Relaxed structures: Fm-3m PbS(100) on P4/nmm LaSF(001)

1 cell of PbS(100) on 1 of LaSF(001), with [01-1] along [100]; the film is strained by −3.9% and −3.9% in the plane and +1.2% along its normal. The learned potential PET-MAD placed the film on the substrate, for up to three pairs of terminations. DFT then relaxed up to 6 Å on each side of the interface, with the rest of the substrate held and the rest of the film rigid, and the same atoms of each slab alone.

The strained slab of Fm-3m PbS(100) alone (8 Pb and 8 S atoms), relaxed in r2SCAN+rVV10:
16
Lattice="4.0386 0 0 0 4.0386 0 0 0 34.56" pbc="T T F"
Pb 4.015 2.041 6.738
S 1.996 0.022 6.906
S 4.016 2.042 9.557
Pb 1.997 0.023 9.69
S 1.991 0.022 12.768
Pb 4.011 2.041 12.768
Pb 1.991 0.022 15.776
S 4.011 2.041 15.776
S 1.991 0.022 18.784
Pb 4.011 2.041 18.784
Pb 1.991 0.022 21.791
S 4.011 2.041 21.791
Pb 4.015 2.042 24.9
S 1.997 0.022 24.994
S 4.014 2.04 27.703
Pb 1.994 0.017 27.834
